Relaxed point defects in BeSiN2 (Pna21)

Each is one defect in a periodic cell, named by the atoms that it adds and removes. Nearby atoms may have rearranged, and its site needn't be the most stable one. Unless it was free, the lattice is the bulk crystal's, which may come from another functional.

N in place of one Si atom (Be32N65Si31, charge -1), loosely relaxed in r2SCAN+rVV10:
128
Lattice="0 5.734 -9.3355 0 -5.734 -9.3355 -9.9306 5.734 0" pbc="T T T"
N -2.042 2.135 -16.9
N -4.562 3.558 -16.92
N -7.044 5.016 -16.918
N -9.496 6.447 -16.889
Be -0.406 -0.722 -16.331
Si -2.893 0.722 -16.345
Si -5.384 2.143 -16.336
Be -7.859 3.575 -16.331
N -0.424 -0.738 -14.565
N -2.878 0.703 -14.599
N -5.358 2.163 -14.587
N -0.396 2.154 -14.584
N -7.871 3.593 -14.561
N -2.899 3.599 -14.563
N -5.384 4.992 -14.555
N -7.832 6.425 -14.583
Si -2.066 -0.716 -14.008
Be -4.549 0.714 -14.001
Be -7.039 2.142 -13.998
Be -2.062 2.143 -14.001
Si -9.514 3.581 -13.997
Si -4.536 3.577 -13.999
Si -7.026 5.005 -13.993
Be -9.517 6.456 -14.002
N -2.117 -0.698 -12.277
N -9.538 3.582 -12.255
N -4.575 3.562 -12.251
N -2.085 5.033 -12.253
N -9.496 6.493 -12.262
N -9.534 9.307 -12.258
N -4.553 0.735 -12.234
N -7.036 2.131 -12.224
N -2.064 2.131 -12.227
N -7.064 5.019 -12.242
N -4.539 6.46 -12.222
N -7.019 7.855 -12.222
Be -2.882 -2.144 -11.663
Be -5.373 -0.722 -11.663
Si -7.869 0.708 -11.662
Si -2.912 0.716 -11.657
Si -5.396 2.145 -11.664
Si -0.421 2.153 -11.667
Be -7.906 3.571 -11.66
Be -2.895 3.583 -11.665
Be -5.388 5.006 -11.658
Si -7.88 6.445 -11.662
Si -0.399 -3.561 -11.639
Be -0.429 -0.679 -11.649
N -0.52 -0.489 -10.027
N -0.339 -3.612 -9.9
N -2.886 -2.127 -9.9
N -5.38 -0.748 -9.894
N -7.828 0.674 -9.916
N -2.94 0.721 -9.913
N -5.381 2.165 -9.917
N -0.404 2.211 -9.926
N -2.92 3.613 -9.897
N -5.433 4.973 -9.892
N -0.417 5.01 -9.893
N -7.852 6.424 -9.918
N -2.869 6.44 -9.918
N -5.353 7.896 -9.914
N -7.867 9.323 -9.894
N -7.943 3.516 -9.849
Si -2.028 -0.691 -9.361
N -9.362 3.518 -9.352
Be -9.557 6.448 -9.356
Be -2.007 -3.546 -9.326
Si -4.518 -2.156 -9.334
Si -7.014 -0.739 -9.331
Be -9.496 0.724 -9.32
Be -4.565 0.714 -9.33
Be -7.055 2.109 -9.308
Be -2.081 2.146 -9.342
Si -4.558 3.578 -9.33
Si -7.086 4.993 -9.314
Si -2.056 5.02 -9.335
Be -4.562 6.445 -9.333
Be -7.037 7.866 -9.332
Si -9.509 9.329 -9.334
N -2.074 -0.709 -7.597
N -4.538 0.721 -7.554
N -7.012 2.112 -7.552
N -2.058 2.129 -7.566
N -4.571 3.559 -7.583
N -7.053 5.023 -7.576
N -2.085 5.03 -7.588
N -9.505 6.468 -7.567
N -4.538 6.463 -7.565
N -7.023 7.857 -7.56
N -9.532 9.3 -7.585
N -9.462 3.546 -7.476
Be -0.381 -0.751 -7.05
Si -0.395 -3.586 -7.014
Be -2.873 -2.149 -7.007
Be -5.37 -0.728 -6.995
Si -7.861 0.701 -6.993
Si -2.89 0.703 -7.008
Si -5.378 2.135 -6.993
Si -0.417 2.142 -7.006
Be -7.855 3.563 -6.981
Be -2.891 3.578 -7.002
Be -5.376 5.011 -7.001
Si -7.875 6.441 -6.998
N -2.869 0.695 -5.254
N -0.391 2.162 -5.256
N -0.413 -0.737 -5.229
N -5.351 2.158 -5.246
N -7.849 3.586 -5.205
N -2.902 3.594 -5.235
N -5.381 4.994 -5.227
N -7.837 6.425 -5.249
Si -2.048 -0.721 -4.667
Be -4.544 0.711 -4.661
Be -7.027 2.14 -4.653
Be -2.06 2.145 -4.66
Si -9.503 3.575 -4.677
Si -4.536 3.579 -4.663
Si -7.019 5.008 -4.66
Be -9.518 6.447 -4.66
N -2.046 2.136 -2.884
N -4.57 3.56 -2.916
N -7.048 5.028 -2.914
N -9.502 6.474 -2.895
Be -0.404 -0.713 -2.331
Si -2.893 0.721 -2.328
Si -5.383 2.143 -2.325
Be -7.861 3.577 -2.333

N in place of one Si atom (Be32N65Si31, charge -3), loosely relaxed in r2SCAN+rVV10:
128
Lattice="0 5.734 -9.3355 0 -5.734 -9.3355 -9.9306 5.734 0" pbc="T T T"
N -2.074 2.125 -16.88
N -4.563 3.567 -16.922
N -7.055 5.038 -16.93
N -9.523 6.458 -16.892
Be -0.411 -0.719 -16.348
Si -2.909 0.712 -16.339
Si -5.387 2.148 -16.34
Be -7.865 3.583 -16.345
N -0.426 -0.762 -14.577
N -2.901 0.675 -14.586
N -5.354 2.168 -14.589
N -7.877 3.6 -14.575
N -2.906 3.604 -14.55
N -5.391 4.997 -14.577
N -7.842 6.44 -14.607
N -0.487 2.03 -14.503
Si -2.057 -0.729 -14.005
Be -4.545 0.709 -13.994
Be -7.038 2.144 -14.003
Be -2.083 2.116 -13.969
Si -9.522 3.562 -13.997
Si -4.544 3.588 -13.997
Si -7.035 5.025 -14.019
Be -9.542 6.431 -13.983
N -2.074 -0.711 -12.26
N -7.017 2.127 -12.252
N -9.548 3.547 -12.273
N -4.585 3.568 -12.252
N -7.06 5.049 -12.287
N -9.534 9.302 -12.347
N -4.528 0.733 -12.213
N -2.078 2.129 -12.211
N -2.12 5.029 -12.232
N -9.493 6.464 -12.249
N -4.555 6.469 -12.233
N -7.01 7.874 -12.244
Be -2.873 -2.168 -11.669
Be -5.374 -0.714 -11.658
Be -0.346 -0.741 -11.666
Si -7.885 0.73 -11.661
Si -5.393 2.147 -11.662
Si -0.402 2.175 -11.724
Be -7.9 3.58 -11.707
Be -2.908 3.58 -11.651
Si -7.862 6.469 -11.682
Si -0.435 -3.594 -11.565
Si -2.88 0.699 -11.649
Be -5.417 5.018 -11.635
N -0.269 -0.708 -9.957
N -0.391 2.175 -9.953
N -7.9 3.577 -10.05
N -7.817 6.517 -9.958
N -0.53 -3.744 -9.93
N -2.881 -2.146 -9.902
N -5.377 -0.736 -9.891
N -2.808 0.642 -9.911
N -7.85 0.693 -9.922
N -5.376 2.159 -9.922
N -2.939 3.585 -9.889
N -5.474 5 -9.876
N -0.442 4.961 -9.912
N -2.954 6.394 -9.909
N -5.35 7.917 -9.921
N -7.869 9.343 -9.909
Be -2.056 2.13 -9.353
Be -7.156 2.174 -9.351
Si -2.075 5.007 -9.352
Be -9.478 6.46 -9.364
Be -7.028 7.896 -9.352
Si -9.514 9.315 -9.358
Be -2.022 -3.615 -9.338
Si -4.511 -2.146 -9.336
Si -1.918 -0.8 -9.341
Si -7.031 -0.712 -9.347
Be -4.533 0.704 -9.336
Be -9.579 0.77 -9.349
Si -4.598 3.607 -9.342
Si -7.249 4.991 -9.319
Be -4.606 6.417 -9.337
N -9.049 4.273 -9.233
N -2.051 -0.726 -7.591
N -4.536 0.728 -7.574
N -7.04 2.14 -7.577
N -2.057 2.122 -7.572
N -4.581 3.566 -7.587
N -7.044 5.032 -7.562
N -2.097 5.025 -7.594
N -9.501 6.478 -7.565
N -4.553 6.464 -7.556
N -7.025 7.869 -7.56
N -9.536 9.299 -7.601
Si -0.433 -3.597 -6.954
Be -2.869 -2.163 -6.993
Be -5.378 -0.721 -7.009
Si -7.89 0.73 -7.017
Si -2.888 0.693 -7.02
Si -5.398 2.147 -7.018
Si -0.415 2.145 -7.01
Be -2.901 3.576 -7.014
Be -5.4 5.019 -7.007
Si -7.872 6.437 -6.994
Be -0.389 -0.722 -6.932
N -9.521 3.57 -6.897
Be -7.871 3.595 -6.938
N -2.898 0.693 -5.266
N -5.348 2.16 -5.267
N -0.402 2.162 -5.269
N -0.462 -0.641 -5.155
N -7.766 3.589 -5.154
N -2.906 3.593 -5.239
N -5.373 5.01 -5.217
N -7.834 6.431 -5.246
Si -9.525 3.556 -4.959
Be -4.555 0.72 -4.671
Be -2.073 2.137 -4.661
Be -7.02 2.157 -4.655
Si -4.542 3.583 -4.673
Si -2.069 -0.704 -4.636
Si -7.012 5.018 -4.637
Be -9.533 6.46 -4.627
N -2.075 2.127 -2.919
N -4.567 3.569 -2.923
N -7.035 5.057 -2.895
N -9.499 6.478 -2.901
Be -0.393 -0.736 -2.374
Be -7.895 3.594 -2.39
Si -2.912 0.724 -2.312
Si -5.386 2.153 -2.33

N in place of one Si atom (Be32N65Si31, charge -5), loosely relaxed in r2SCAN+rVV10:
128
Lattice="0 5.734 -9.3355 0 -5.734 -9.3355 -9.9306 5.734 0" pbc="T T T"
N -2.082 2.138 -16.872
N -4.582 3.562 -16.919
N -7.074 5.023 -16.922
N -9.486 6.559 -16.877
Be -0.391 -0.673 -16.393
Be -7.876 3.582 -16.353
Si -2.909 0.719 -16.343
Si -5.398 2.14 -16.346
N -0.428 -0.749 -14.583
N -2.907 0.682 -14.592
N -5.357 2.163 -14.6
N -7.879 3.592 -14.577
N -5.393 4.992 -14.571
N -7.846 6.418 -14.568
N -0.495 2.041 -14.468
N -2.909 3.606 -14.545
Si -2.062 -0.719 -14.005
Be -4.558 0.701 -13.996
Be -7.04 2.121 -14.015
Si -9.525 3.573 -13.994
Si -4.547 3.579 -14
Si -7.035 5.009 -14.005
Be -9.544 6.431 -13.959
Be -2.087 2.118 -13.945
N -2.118 -0.711 -12.276
N -7.01 2.115 -12.29
N -9.548 3.545 -12.272
N -4.584 3.561 -12.259
N -7.041 5.036 -12.276
N -9.559 9.291 -12.325
N -4.545 0.728 -12.231
N -2.087 2.119 -12.194
N -2.138 5.035 -12.231
N -9.498 6.45 -12.236
N -4.551 6.472 -12.23
N -7.016 7.841 -12.208
Be -2.885 -2.158 -11.664
Si -7.881 0.733 -11.665
Si -5.399 2.139 -11.653
Si -0.407 2.158 -11.695
Be -7.881 3.569 -11.699
Be -5.372 5.017 -11.666
Si -7.88 6.439 -11.665
Si -0.46 -3.606 -11.621
Be -5.395 -0.709 -11.648
Be -0.388 -0.744 -11.565
Si -2.907 0.695 -11.63
Be -2.902 3.579 -11.637
N -7.641 3.624 -10.089
N -0.661 -3.829 -10.034
N -0.466 -0.61 -9.962
N -7.788 0.731 -9.951
N -0.491 4.863 -9.98
N -2.926 -2.132 -9.9
N -5.403 -0.737 -9.88
N -2.919 0.673 -9.895
N -5.292 2.143 -9.928
N -0.381 2.141 -9.935
N -2.918 3.591 -9.883
N -5.352 5.023 -9.908
N -2.966 6.403 -9.907
N -7.825 6.463 -9.931
N -5.365 7.909 -9.912
N -7.879 9.34 -9.908
Be -2.062 -3.6 -9.35
Si -1.967 -0.75 -9.355
Be -2.063 2.122 -9.361
Si -7.019 5.029 -9.4
Si -2.038 5.025 -9.37
Be -9.566 6.372 -9.371
Be -7.055 7.896 -9.351
Si -9.537 9.317 -9.378
Si -4.541 -2.139 -9.336
Si -7.065 -0.694 -9.349
Be -4.544 0.716 -9.331
Be -7.121 2.188 -9.264
Si -4.548 3.578 -9.342
Be -4.561 6.437 -9.339
Be -9.258 1.632 -9.235
N -8.535 3.102 -9.026
N -7.053 5.027 -7.655
N -2.086 -0.723 -7.58
N -4.523 0.717 -7.552
N -2.057 2.123 -7.567
Be -8.074 3.538 -7.554
N -4.564 3.561 -7.582
N -2.083 5.045 -7.601
N -9.514 6.466 -7.559
N -4.558 6.457 -7.559
N -7.035 7.855 -7.566
N -9.54 9.309 -7.608
N -6.934 2.059 -7.494
Be -2.882 -2.15 -6.994
Be -5.389 -0.717 -7.01
Si -7.862 0.738 -6.977
Si -2.887 0.69 -7.013
Si -5.356 2.133 -6.968
Si -0.411 2.15 -7.02
Be -2.886 3.589 -7.02
Be -5.413 4.989 -7.007
Si -7.881 6.406 -7.024
Si -0.454 -3.574 -6.892
Be -0.43 -0.71 -6.928
N -9.559 3.606 -6.847
N -2.9 0.697 -5.261
N -0.401 2.172 -5.277
N -2.909 3.605 -5.25
N -7.83 6.406 -5.277
N -5.32 2.156 -5.224
N -5.384 4.998 -5.226
N -0.475 -0.628 -5.14
N -7.783 3.562 -5.033
Si -9.505 3.572 -4.939
Be -4.545 0.723 -4.654
Be -2.084 2.144 -4.679
Si -4.54 3.589 -4.657
Si -2.074 -0.698 -4.625
Be -7.031 2.157 -4.639
Si -7.032 4.984 -4.64
Be -9.529 6.457 -4.639
N -2.103 2.138 -2.963
N -4.584 3.571 -2.912
N -7.031 5.062 -2.89
N -9.489 6.477 -2.93
Be -7.907 3.592 -2.409
Be -0.394 -0.744 -2.338
Si -2.904 0.737 -2.308
Si -5.396 2.147 -2.322

N in place of one Si atom (Be32N65Si31, charge -2, atomic moments summing to 0.7 μB), loosely relaxed in r2SCAN+rVV10:
128
Lattice="0 5.734 -9.3355 0 -5.734 -9.3355 -9.9306 5.734 0" pbc="T T T"
N -2.031 2.146 -16.903
N -4.563 3.562 -16.92
N -7.052 5.026 -16.927
N -9.507 6.483 -16.901
Si -2.892 0.732 -16.351
Be -0.406 -0.704 -16.345
Si -5.387 2.145 -16.344
Be -7.862 3.578 -16.347
N -0.429 -0.739 -14.583
N -2.894 0.698 -14.604
N -5.356 2.164 -14.597
N -7.868 3.597 -14.58
N -2.901 3.609 -14.554
N -5.387 4.998 -14.563
N -7.836 6.43 -14.592
N -0.471 2.049 -14.496
Si -2.064 -0.71 -14.01
Be -4.544 0.712 -14.005
Be -7.037 2.135 -14.015
Be -2.077 2.128 -13.966
Si -9.513 3.594 -14.023
Si -4.54 3.582 -14.005
Si -7.029 5.013 -14.007
Be -9.537 6.441 -13.969
N -2.109 -0.697 -12.277
N -7.021 2.121 -12.254
N -9.528 3.592 -12.293
N -4.579 3.563 -12.257
N -7.058 5.021 -12.26
N -9.533 9.312 -12.341
N -4.543 0.731 -12.233
N -2.08 2.135 -12.21
N -2.111 5.034 -12.231
N -9.497 6.475 -12.244
N -4.537 6.465 -12.215
N -7.017 7.843 -12.212
Si -0.375 -3.55 -11.696
Be -2.873 -2.139 -11.66
Be -5.369 -0.721 -11.66
Si -7.861 0.712 -11.668
Si -5.391 2.141 -11.675
Si -0.406 2.181 -11.716
Be -7.892 3.563 -11.699
Be -2.901 3.583 -11.658
Be -5.395 5.004 -11.663
Si -7.883 6.437 -11.661
Be -0.414 -0.685 -11.611
Si -2.902 0.714 -11.644
N -0.241 -3.543 -9.962
N -0.484 -0.56 -9.987
N -0.405 2.213 -9.951
N -7.941 3.467 -9.969
N -2.877 -2.127 -9.896
N -5.375 -0.752 -9.893
N -7.822 0.669 -9.923
N -2.932 0.709 -9.903
N -5.37 2.157 -9.927
N -2.924 3.62 -9.893
N -5.455 4.961 -9.898
N -0.414 5.019 -9.91
N -7.854 6.41 -9.921
N -2.853 6.46 -9.911
N -5.35 7.897 -9.914
N -7.867 9.319 -9.907
Be -2.074 2.144 -9.354
N -9.283 3.198 -9.353
Be -9.568 6.417 -9.366
Si -9.511 9.326 -9.356
Be -1.978 -3.522 -9.322
Si -4.51 -2.156 -9.333
Si -7.014 -0.746 -9.342
Si -1.991 -0.697 -9.348
Be -9.486 0.724 -9.33
Be -4.555 0.71 -9.331
Be -7.05 2.111 -9.331
Si -4.564 3.578 -9.334
Si -7.135 4.944 -9.337
Si -2.051 5.026 -9.344
Be -4.574 6.444 -9.333
Be -7.044 7.854 -9.339
N -2.087 -0.699 -7.582
N -4.549 0.73 -7.557
N -7.023 2.127 -7.564
N -2.063 2.135 -7.567
N -4.575 3.562 -7.586
N -7.073 5.006 -7.593
N -2.086 5.038 -7.595
N -9.514 6.479 -7.565
N -4.541 6.464 -7.573
N -7.026 7.851 -7.567
N -9.537 9.311 -7.6
Be -2.866 -2.138 -6.997
Be -5.375 -0.722 -7.001
Si -7.873 0.72 -7.002
Si -2.901 0.71 -7.003
Si -5.39 2.144 -6.994
Si -0.419 2.151 -7.015
Be -2.893 3.584 -7.006
Be -5.389 5.009 -7.009
Si -7.885 6.428 -7.01
Si -0.407 -3.571 -6.923
Be -0.414 -0.704 -6.947
N -9.508 3.612 -6.894
Be -7.86 3.574 -6.921
N -0.394 2.179 -5.266
N -7.832 6.417 -5.259
N -0.466 -0.624 -5.153
N -2.896 0.712 -5.246
N -5.346 2.158 -5.247
N -2.901 3.599 -5.237
N -5.368 5.007 -5.229
N -7.76 3.576 -5.145
Si -9.52 3.581 -4.945
Be -4.549 0.72 -4.661
Be -2.064 2.151 -4.67
Si -4.536 3.583 -4.668
Be -9.525 6.462 -4.652
Si -2.069 -0.698 -4.639
Be -7.02 2.145 -4.635
Si -7.004 5.009 -4.644
N -2.037 2.136 -2.887
N -4.566 3.559 -2.918
N -7.031 5.041 -2.902
N -9.488 6.482 -2.904
Be -0.39 -0.736 -2.388
Be -7.894 3.578 -2.386
Si -2.893 0.728 -2.318
Si -5.387 2.144 -2.323

N in place of one Si atom (Be32N65Si31, charge -4, atomic moments summing to 0.7 μB), loosely relaxed in r2SCAN+rVV10:
128
Lattice="0 5.734 -9.3355 0 -5.734 -9.3355 -9.9306 5.734 0" pbc="T T T"
N -2.089 2.133 -16.874
N -4.585 3.563 -16.918
N -7.073 5.023 -16.922
N -9.486 6.555 -16.886
Be -0.394 -0.68 -16.388
Si -2.914 0.715 -16.342
Si -5.4 2.141 -16.345
Be -7.881 3.581 -16.349
N -0.428 -0.748 -14.581
N -2.909 0.679 -14.591
N -5.362 2.163 -14.598
N -7.88 3.592 -14.573
N -5.397 4.992 -14.566
N -7.841 6.422 -14.573
N -0.493 2.041 -14.479
N -2.91 3.606 -14.547
Si -2.062 -0.72 -14.002
Be -4.559 0.701 -14
Be -7.044 2.123 -14.016
Be -2.09 2.119 -13.951
Si -9.526 3.575 -13.989
Si -4.546 3.579 -14.004
Si -7.038 5.008 -13.999
Be -9.547 6.432 -13.96
N -2.113 -0.711 -12.27
N -7.014 2.115 -12.276
N -9.541 3.547 -12.263
N -4.584 3.562 -12.26
N -7.05 5.025 -12.261
N -9.558 9.295 -12.333
N -4.545 0.724 -12.231
N -2.087 2.12 -12.199
N -2.139 5.032 -12.236
N -9.502 6.452 -12.235
N -4.553 6.472 -12.231
N -7.02 7.846 -12.215
Be -2.885 -2.157 -11.658
Be -5.394 -0.715 -11.653
Si -7.885 0.721 -11.675
Si -5.392 2.137 -11.675
Si -0.41 2.164 -11.7
Be -7.884 3.551 -11.705
Be -5.373 5.019 -11.671
Si -7.883 6.445 -11.673
Si -0.452 -3.594 -11.601
Be -0.39 -0.739 -11.56
Si -2.904 0.696 -11.635
Be -2.899 3.578 -11.644
N -0.601 -3.743 -9.988
N -7.675 3.615 -10.04
N -0.486 4.88 -9.975
N -2.921 -2.131 -9.897
N -5.402 -0.738 -9.882
N -0.45 -0.622 -9.943
N -7.779 0.721 -9.95
N -2.916 0.677 -9.899
N -0.386 2.146 -9.937
N -5.316 2.153 -9.932
N -2.92 3.59 -9.888
N -5.359 5.018 -9.91
N -2.946 6.411 -9.912
N -7.827 6.465 -9.938
N -5.363 7.908 -9.914
N -7.882 9.335 -9.908
Be -2.062 2.124 -9.36
Si -2.038 5.025 -9.368
Si -7.007 5.064 -9.383
Be -9.571 6.383 -9.365
Si -9.541 9.321 -9.376
Be -2.048 -3.589 -9.341
Si -4.536 -2.141 -9.335
Si -7.059 -0.716 -9.346
Si -1.967 -0.747 -9.349
Be -4.537 0.705 -9.331
Be -6.967 2.089 -9.321
Si -4.541 3.586 -9.338
Be -4.552 6.446 -9.338
Be -7.054 7.899 -9.35
Be -9.229 1.523 -9.224
N -8.484 3.078 -9.035
N -2.096 -0.717 -7.579
N -4.535 0.724 -7.554
N -2.063 2.127 -7.566
N -4.572 3.565 -7.585
N -7.065 5.032 -7.649
N -2.086 5.042 -7.601
N -9.52 6.475 -7.557
N -4.562 6.456 -7.562
N -7.039 7.857 -7.565
N -9.543 9.311 -7.607
N -6.955 2.067 -7.542
Be -8.065 3.551 -7.497
Be -2.885 -2.15 -6.993
Be -5.389 -0.72 -7.006
Si -7.868 0.729 -6.978
Si -2.894 0.696 -7.009
Si -5.367 2.141 -6.977
Si -0.419 2.155 -7.013
Be -2.886 3.589 -7.015
Be -5.411 4.996 -7.003
Si -7.891 6.42 -7.016
Si -0.464 -3.574 -6.901
Be -0.444 -0.698 -6.933
N -9.583 3.613 -6.893
N -2.906 0.702 -5.258
N -0.405 2.176 -5.268
N -7.836 6.408 -5.271
N -5.337 2.159 -5.237
N -2.912 3.603 -5.245
N -5.387 4.999 -5.229
N -0.474 -0.628 -5.144
N -7.793 3.565 -5.073
Si -9.516 3.572 -4.947
Be -4.552 0.724 -4.659
Be -2.082 2.145 -4.669
Si -4.545 3.587 -4.661
Si -2.077 -0.698 -4.631
Be -7.039 2.163 -4.643
Si -7.035 4.983 -4.647
Be -9.537 6.462 -4.634
N -2.091 2.135 -2.94
N -4.584 3.569 -2.916
N -7.036 5.055 -2.897
N -9.498 6.48 -2.914
Be -7.912 3.589 -2.408
Be -0.4 -0.748 -2.342
Si -2.907 0.732 -2.313
Si -5.398 2.148 -2.325

Be in place of one N atom (Be33N63Si32, charge +1), loosely relaxed in r2SCAN+rVV10:
128
Lattice="0 5.734 -9.3355 0 -5.734 -9.3355 -9.9306 5.734 0" pbc="T T T"
N -2.023 2.196 -16.903
N -4.589 3.547 -16.919
N -7.076 5.021 -16.923
Be -0.411 -0.681 -16.342
Si -2.849 0.759 -16.341
Si -5.393 2.127 -16.331
Be -7.868 3.564 -16.34
N -0.419 -0.733 -14.59
N -2.869 0.715 -14.598
N -5.365 2.154 -14.59
N -7.868 3.586 -14.585
N -5.389 4.99 -14.571
N -7.839 6.433 -14.593
N -0.396 2.175 -14.549
N -2.914 3.603 -14.548
Si -2.061 -0.711 -14.025
Be -4.535 0.725 -13.996
Be -7.033 2.136 -14.009
Be -2.067 2.154 -13.988
Si -9.513 3.581 -14.035
Si -4.555 3.575 -13.996
Si -7.028 5.009 -14.021
Be -9.52 6.46 -14.014
N -2.111 -0.704 -12.288
N -7.016 2.103 -12.27
N -9.547 3.559 -12.301
N -7.052 5.03 -12.282
N -9.512 6.471 -12.255
N -4.545 0.725 -12.234
N -2.068 2.135 -12.219
N -4.58 3.562 -12.248
N -2.11 5.029 -12.205
N -4.552 6.457 -12.218
N -7.027 7.849 -12.21
N -9.532 9.306 -12.234
Be -7.834 3.557 -11.761
Si -0.434 -3.591 -11.708
Be -2.898 -2.151 -11.674
Be -0.445 -0.708 -11.745
Si -7.869 0.716 -11.659
Si -2.908 0.712 -11.674
Si -5.39 2.138 -11.673
Si -0.425 2.146 -11.674
Be -5.388 5.009 -11.668
Si -7.882 6.432 -11.682
Be -5.37 -0.724 -11.649
Be -2.907 3.577 -11.644
N -7.81 3.54 -10.071
N -0.406 -3.57 -9.974
N -0.479 -0.702 -10.034
N -2.914 -2.136 -9.9
N -5.391 -0.746 -9.89
N -7.838 0.695 -9.917
N -2.894 0.698 -9.922
N -5.355 2.154 -9.922
N -0.402 2.155 -9.921
N -2.909 3.603 -9.881
N -5.406 4.995 -9.864
N -0.413 5.002 -9.88
N -7.866 6.397 -9.928
N -2.882 6.444 -9.9
N -5.369 7.885 -9.908
N -7.868 9.314 -9.888
Si -9.478 3.615 -9.534
Si -2.065 -0.72 -9.364
Be -7.029 2.139 -9.37
Si -7.074 4.947 -9.396
Be -9.554 6.411 -9.403
Be -2.053 -3.565 -9.337
Si -4.549 -2.162 -9.333
Si -7.032 -0.73 -9.336
Be -4.557 0.704 -9.346
Be -9.52 0.754 -9.333
Be -2.083 2.141 -9.344
Si -4.549 3.577 -9.336
Si -2.056 5.022 -9.332
Be -4.56 6.442 -9.324
Be -7.047 7.847 -9.344
Si -9.511 9.305 -9.342
Be -9.082 4.353 -7.695
N -2.108 -0.706 -7.585
N -4.552 0.707 -7.57
N -9.499 0.839 -7.571
N -6.997 2.125 -7.555
N -2.078 2.116 -7.566
N -4.567 3.557 -7.577
N -7.328 4.882 -7.621
N -2.075 5.048 -7.585
N -4.525 6.454 -7.551
N -7.041 7.792 -7.566
N -9.538 9.258 -7.594
N -9.561 6.328 -7.549
Si -0.359 -3.405 -6.976
Be -2.913 -2.152 -6.99
Be -5.394 -0.741 -6.998
Si -7.877 0.719 -7.001
Si -2.934 0.711 -6.993
Si -5.352 2.116 -6.993
Si -0.449 2.127 -7.008
Be -2.874 3.59 -6.997
Si -7.897 6.418 -6.97
Be -5.183 4.999 -6.928
Be -0.681 -0.565 -6.736
Be -7.482 3.48 -6.743
N -0.394 2.146 -5.271
N -2.889 0.691 -5.246
N -5.354 2.154 -5.247
N -2.902 3.597 -5.24
N -5.374 4.989 -5.227
N -7.844 6.404 -5.245
N -0.461 -0.705 -5.121
N -7.824 3.583 -5.139
Be -4.563 0.702 -4.65
Be -2.081 2.141 -4.668
Si -2.107 -0.722 -4.595
Be -7.02 2.11 -4.611
Si -9.509 3.585 -4.647
Si -4.529 3.564 -4.649
Si -7 5.022 -4.614
Be -9.524 6.458 -4.624
N -2.077 2.124 -2.911
N -4.577 3.555 -2.911
N -7.043 5.03 -2.889
N -9.504 6.46 -2.893
Be -0.409 -0.719 -2.312
Si -2.918 0.722 -2.307
Si -5.393 2.136 -2.316
Be -7.859 3.571 -2.316

Be in place of one N atom (Be33N63Si32, charge +3), loosely relaxed in r2SCAN+rVV10:
128
Lattice="0 5.734 -9.3355 0 -5.734 -9.3355 -9.9306 5.734 0" pbc="T T T"
N -2.071 2.152 -16.925
N -4.587 3.56 -16.929
N -7.062 5.035 -16.929
N -9.508 6.47 -16.923
Si -2.906 0.72 -16.355
Be -0.435 -0.723 -16.346
Si -5.41 2.153 -16.347
Be -7.883 3.584 -16.341
N -0.437 -0.726 -14.58
N -2.904 0.699 -14.606
N -5.385 2.159 -14.597
N -0.392 2.186 -14.646
N -7.893 3.6 -14.572
N -2.928 3.6 -14.579
N -5.411 4.999 -14.573
N -7.866 6.424 -14.587
Si -2.066 -0.707 -14.008
Be -4.543 0.771 -14.006
Be -7.062 2.18 -14.001
Be -2.101 2.159 -14.021
Si -9.531 3.591 -14.007
Si -4.564 3.58 -14.007
Si -7.049 4.998 -13.998
Be -9.542 6.441 -14.015
N -2.103 -0.706 -12.262
N -4.567 0.722 -12.259
N -2.078 2.132 -12.257
N -9.56 3.567 -12.257
N -4.593 3.564 -12.262
N -7.082 5.025 -12.251
N -2.109 5.034 -12.269
N -4.573 6.471 -12.257
N -9.55 9.3 -12.289
N -7.054 2.135 -12.23
N -9.537 6.464 -12.241
N -7.055 7.859 -12.231
Si -0.455 -3.586 -11.686
Be -2.903 -2.15 -11.662
Be -5.391 -0.717 -11.658
Be -0.429 -0.726 -11.685
Si -2.918 0.716 -11.687
Si -5.41 2.144 -11.685
Si -0.446 2.149 -11.681
Be -7.894 3.578 -11.694
Be -2.91 3.58 -11.684
Be -5.403 5.011 -11.682
Si -7.906 6.438 -11.663
Si -7.909 0.739 -11.644
N -0.429 -3.597 -9.927
N -2.925 -2.136 -9.903
N -0.431 -0.752 -9.859
N -5.406 -0.742 -9.912
N -7.861 0.705 -9.908
N -2.89 0.694 -9.939
N -5.377 2.154 -9.93
N -0.413 2.161 -9.934
N -7.895 3.579 -9.864
N -2.919 3.596 -9.915
N -5.414 4.999 -9.904
N -0.438 4.994 -9.914
N -7.873 6.429 -9.918
N -2.906 6.43 -9.936
N -5.384 7.894 -9.927
N -7.889 9.33 -9.906
Be -2.111 -3.592 -9.358
Be -9.537 0.693 -9.351
Be -4.557 0.689 -9.386
Be -7.045 2.137 -9.373
Be -2.088 2.147 -9.354
Si -9.548 3.54 -9.369
Si -4.554 3.584 -9.382
Si -7.05 5.018 -9.363
Si -2.078 5.015 -9.356
Be -4.569 6.456 -9.357
Si -4.564 -2.157 -9.343
Si -7.043 -0.726 -9.344
Si -2.085 -0.724 -9.347
Be -9.543 6.456 -9.341
Be -7.058 7.882 -9.342
Si -9.529 9.314 -9.349
N -2.086 -0.704 -7.587
N -4.539 0.674 -7.604
N -2.087 2.134 -7.574
N -4.597 3.557 -7.617
N -7.115 4.998 -7.588
N -2.103 5.036 -7.604
N -9.541 6.472 -7.56
N -4.554 6.475 -7.578
N -7.048 7.854 -7.573
N -9.551 9.308 -7.599
N -7.04 2.157 -7.542
Be -7.987 3.569 -7.205
Si -0.431 -3.596 -7.061
Si -5.339 2.07 -7.125
Be -5.341 5.065 -7.105
Be -2.92 -2.151 -7.003
Be -5.399 -0.754 -7.006
Si -7.887 0.693 -6.996
Si -2.913 0.716 -7.01
Si -0.451 2.183 -7.006
Be -2.9 3.592 -7.017
Si -7.902 6.467 -7.001
Be -0.553 -0.498 -6.928
Be -6.387 3.555 -5.917
N -0.444 -0.724 -5.257
N -2.915 0.706 -5.265
N -5.436 2.246 -5.335
N -0.426 2.177 -5.259
N -7.887 3.638 -5.276
N -5.499 4.897 -5.282
N -7.886 6.475 -5.254
N -2.915 3.609 -5.245
Si -2.101 -0.72 -4.668
Be -4.57 0.669 -4.666
Be -2.084 2.148 -4.668
Si -9.548 3.59 -4.687
Be -9.557 6.488 -4.656
Be -7.107 2.038 -4.582
Si -4.496 3.577 -4.624
Si -7.103 5.13 -4.586
N -2.09 2.136 -2.906
N -4.596 3.563 -2.917
N -7.087 5.047 -2.893
N -9.535 6.469 -2.899
Be -0.435 -0.718 -2.341
Si -2.929 0.716 -2.345
Si -5.412 2.139 -2.327
Be -7.892 3.578 -2.321
